Relaxed crystal structures

Hf2PbC (P63/mmc), relaxed in r2SCAN:
{"group": "P6_3/mmc", "cell": {"a": 3.368, "c": 14.623}, "sites": [["Hf", "4f", "1/3", "2/3", 0.5816], ["Pb", "2c", "1/3", "2/3", 0.25], ["C", "2a", 0, 0, 0]]}

HfSi (Pnma), relaxed in r2SCAN:
{"group": "Pnma", "cell": {"a": 6.872, "b": 3.766, "c": 5.229}, "sites": [["Hf", "4c", 0.1751, 0.25, 0.1256], ["Si", "4c", 0.0433, 0.25, 0.6392]]}

Hf2Ge (I4/mcm), relaxed in r2SCAN:
{"group": "I4/mcm", "cell": {"a": 6.606, "c": 5.278}, "sites": [["Hf", "8h", 0.1552, 0.6552, 0], ["Ge", "4a", 0, 0, 0.25]]}

CsHf3TlBi4 (P6/mmm), no spin, relaxed in r2SCAN:
{"group": "P6/mmm", "cell": {"a": 6.083, "c": 9.678}, "sites": [["Cs", "1a", 0, 0, 0], ["Hf", "3g", 0.5, 0, 0.5], ["Tl", "1b", 0, 0, 0.5], ["Bi", "4h", "1/3", "2/3", 0.238]]}

Li4Hf4Os3 (I4/mmm), relaxed in r2SCAN:
{"group": "I4/mmm", "cell": {"a": 3.218, "c": 39.165}, "sites": [["Os", "2a", 0, 0, 0], ["Hf", "4e", 0, 0, 0.4585], ["Os", "4e", 0, 0, 0.0848], ["Hf", "4e", 0, 0, 0.3752], ["Li", "4e", 0, 0, 0.1811], ["Li", "4e", 0, 0, 0.2757]]}

Li2Mg2Hf4Os3 (I4/mmm), no spin, relaxed in r2SCAN:
{"group": "I4/mmm", "cell": {"a": 3.197, "c": 41.21}, "sites": [["Os", "2a", 0, 0, 0], ["Hf", "4e", 0, 0, 0.4602], ["Os", "4e", 0, 0, 0.0807], ["Hf", "4e", 0, 0, 0.3802], ["Mg", "4e", 0, 0, 0.1782], ["Li", "4e", 0, 0, 0.2725]]}

Li2Hf3Os2In2 (I4/mmm), relaxed in r2SCAN:
{"group": "I4/mmm", "cell": {"a": 3.193, "c": 32.717}, "sites": [["Hf", "2a", 0, 0, 0], ["Os", "4e", 0, 0, 0.4491], ["Hf", "4e", 0, 0, 0.1006], ["In", "4e", 0, 0, 0.3295], ["Li", "4e", 0, 0, 0.2237]]}

Mg3Hf3Os2In2 (P4/mmm), relaxed in r2SCAN:
{"group": "P4/mmm", "cell": {"a": 3.17, "c": 20.423}, "sites": [["Hf", "1a", 0, 0, 0], ["Os", "2h", 0.5, 0.5, 0.0822], ["Hf", "2g", 0, 0, 0.1621], ["In", "2h", 0.5, 0.5, 0.2758], ["Mg", "2g", 0, 0, 0.385], ["Mg", "1d", 0.5, 0.5, 0.5]]}

Hf3Pb2C2 (R-3m), relaxed in r2SCAN:
{"group": "R-3m", "cell": {"a": 3.325, "c": 41.708}, "sites": [["Hf", "3a", 0, 0, 0], ["Hf", "6c", 0, 0, 0.3941], ["C", "6c", 0, 0, 0.3002], ["Pb", "6c", 0, 0, 0.125]]}

Hf3Pb2C2 (P-3m1), no spin, relaxed in r2SCAN:
{"group": "P-3m1", "cell": {"a": 3.326, "c": 13.798}, "sites": [["Hf", "1a", 0, 0, 0], ["C", "2d", "1/3", "2/3", 0.1002], ["Hf", "2d", "1/3", "2/3", 0.8168], ["Pb", "2c", 0, 0, 0.3746]]}

Hf3Pb2C2 (R-3m), no spin, relaxed in r2SCAN:
{"group": "R-3m", "cell": {"a": 3.32, "c": 41.075}, "sites": [["Hf", "3a", 0, 0, 0], ["Hf", "6c", 0, 0, 0.2716], ["C", "6c", 0, 0, 0.3669], ["Pb", "6c", 0, 0, 0.4594]]}

Hf3Zr2Pb2C4 (R-3m), relaxed in r2SCAN:
{"group": "R-3m", "cell": {"a": 3.334, "c": 56.426}, "sites": [["Hf", "3a", 0, 0, 0], ["Hf", "6c", 0, 0, 0.3794], ["Zr", "6c", 0, 0, 0.241], ["C", "6c", 0, 0, 0.3096], ["C", "6c", 0, 0, 0.0715], ["Pb", "6c", 0, 0, 0.4713]]}

HfSn2 (P6222), relaxed in r2SCAN:
{"group": "P6_222", "cell": {"a": 5.505, "c": 7.637}, "sites": [["Hf", "3d", 0.5, 0, 0.5], ["Sn", "6j", 0.1673, 0.3346, 0.5]]}
